Relaxed structures from a DFT study of B on C's site next to a vacancy of C in SiC (P63mc); 4H polytype, on the C site with 4 Si at 1.89 Å

They can include metastable forms, forms that only their symmetry keeps from distorting, and reference structures, such as a clean host or a free molecule. Many lattices were held, and may come from another functional. Learned potentials proposed many of the starting structures, and made any amorphous part.

A supercell with the defect (1 B, 78 C and 80 Si atoms, charge +1), relaxed in r2SCAN:
159
Lattice="-6.1558 10.6622 0 7.6948 -2.6655 -10.0772 -12.3116 -5.3311 0" pbc="T T T"
Si 4.615 2.665 -10.076
Si 3.074 5.332 -10.074
C -6.171 -5.297 -8.186
C -7.695 -2.664 -8.188
C -4.619 -2.684 -8.194
C -1.54 -2.681 -8.197
C 1.529 -2.665 -8.19
C 4.589 -2.662 -8.188
C -9.217 -0.022 -8.186
C -6.154 -0.004 -8.189
C -3.076 -0.004 -8.19
C -0.003 -0.005 -8.191
C 3.073 0.005 -8.19
B -10.733 2.683 -8.205
C -7.675 2.667 -8.194
C -4.604 2.665 -8.19
C -1.537 2.663 -8.19
C 1.538 2.667 -8.188
C -6.159 5.339 -8.196
C -3.081 5.333 -8.191
C -0.006 5.327 -8.189
Si 0.006 -3.548 -7.553
Si -7.697 -0.896 -7.556
Si -4.61 -0.881 -7.552
Si -1.541 -0.883 -7.556
Si 1.536 -0.888 -7.559
Si 4.594 -0.896 -7.551
Si -6.129 1.775 -7.55
Si -3.069 1.777 -7.557
Si 0 1.779 -7.56
Si 3.074 1.781 -7.558
Si -4.602 4.434 -7.552
Si -1.538 4.441 -7.559
Si 1.539 4.45 -7.559
Si -3.088 7.111 -7.558
Si -4.761 -6.266 -7.481
Si -6.176 -3.542 -7.547
Si -3.075 -3.501 -7.536
Si -9.208 1.75 -7.534
Si -7.61 4.396 -7.528
Si -0.024 7.113 -7.542
C -7.697 -6.22 -5.659
C -9.236 -3.553 -5.662
C -3.079 -3.561 -5.668
C -6.162 -3.549 -5.657
C -10.775 -0.884 -5.661
C -7.694 -0.89 -5.66
C -4.618 -0.891 -5.665
C -1.541 -0.891 -5.668
C 1.537 -0.888 -5.666
C -6.152 1.778 -5.661
C -3.078 1.776 -5.664
C -0.002 1.777 -5.666
C -7.706 4.445 -5.667
C -4.62 4.442 -5.663
C -1.543 4.442 -5.665
C -6.157 7.109 -5.666
C -3.082 7.108 -5.664
C -12.327 1.771 -5.64
C -9.217 1.766 -5.635
C -10.782 4.466 -5.631
Si 1.537 2.67 -5.051
Si -6.174 -5.317 -5.018
Si -7.701 -2.661 -5.037
Si -4.628 -2.662 -5.035
Si -1.531 -2.663 -5.039
Si -9.232 -0.005 -5.032
Si -6.157 -0.001 -5.037
Si -3.079 -0.001 -5.04
Si 0 0.001 -5.045
Si 3.076 0 -5.043
Si -10.771 2.65 -5.042
Si -7.694 2.649 -5.027
Si -4.613 2.665 -5.034
Si -1.54 2.668 -5.045
Si -9.239 5.334 -5.024
Si -6.148 5.34 -5.034
Si -3.077 5.334 -5.038
Si -0.006 5.33 -5.035
Si -4.612 7.999 -5.04
Si -1.544 7.993 -5.029
C -9.231 -5.335 -3.154
C -10.773 -2.663 -3.156
C -4.615 -2.668 -3.152
C -6.155 -0.001 -3.15
C -3.082 -0.003 -3.159
C -0.002 -0.002 -3.157
C -1.54 2.668 -3.155
C -6.157 5.33 -3.152
C -7.699 7.993 -3.159
C -4.615 7.994 -3.157
C -7.695 -2.667 -3.145
C -12.313 -0.004 -3.141
C -9.233 -0.003 -3.141
C -13.854 2.666 -3.142
C -10.772 2.666 -3.149
C -7.69 2.669 -3.145
C -4.615 2.666 -3.149
C -12.315 5.332 -3.14
C -9.232 5.331 -3.148
C -3.078 5.331 -3.15
Si -10.768 -4.448 -2.552
Si -7.696 -4.445 -2.516
Si -12.316 -1.78 -2.538
Si -9.23 -1.776 -2.538
Si -6.153 -1.776 -2.52
Si -3.076 -1.776 -2.521
Si -13.854 0.888 -2.517
Si -10.773 0.889 -2.52
Si -7.691 0.888 -2.519
Si -4.616 0.888 -2.52
Si -1.547 0.889 -2.533
Si -15.392 3.551 -2.517
Si -12.312 3.551 -2.517
Si -9.233 3.552 -2.516
Si -6.151 3.555 -2.515
Si -3.078 3.555 -2.519
Si -10.772 6.219 -2.515
Si -7.693 6.22 -2.516
Si -4.615 6.22 -2.519
Si -6.154 8.876 -2.531
C -1.553 0.894 -0.654
C -6.153 8.873 -0.653
C -10.756 -4.445 -0.647
C -12.312 -1.781 -0.606
C -9.223 -1.774 -0.615
C -6.154 -1.777 -0.625
C -13.849 0.885 -0.621
C -10.772 0.888 -0.623
C -7.694 0.888 -0.624
C -4.619 0.888 -0.626
C -15.39 3.554 -0.622
C -12.31 3.552 -0.622
C -9.232 3.554 -0.624
C -6.154 3.556 -0.623
C -3.074 3.555 -0.623
C -13.846 6.217 -0.622
C -10.769 6.22 -0.624
C -7.693 6.221 -0.624
C -4.614 6.219 -0.625
C -9.232 8.886 -0.626
Si -10.763 -2.674 -0.166
Si -7.679 -2.674 -0.008
Si -12.311 0.009 -0.006
Si -9.233 0.012 -0.008
Si -6.155 0.001 -0.001
Si -3.08 0.001 -0.001
Si -0.013 -0.006 -0.041
Si -1.551 2.649 -0.002
Si -13.85 2.665 -0.002
Si -10.771 2.669 -0.002
Si -7.693 2.668 -0.002
Si -4.617 2.665 -0.002
Si -15.38 5.325 -0.006
Si -12.303 5.329 -0.001
Si -9.229 5.332 0
Si -6.155 5.334 0.001
Si -10.767 7.997 -0.001
Si -7.69 8.001 0
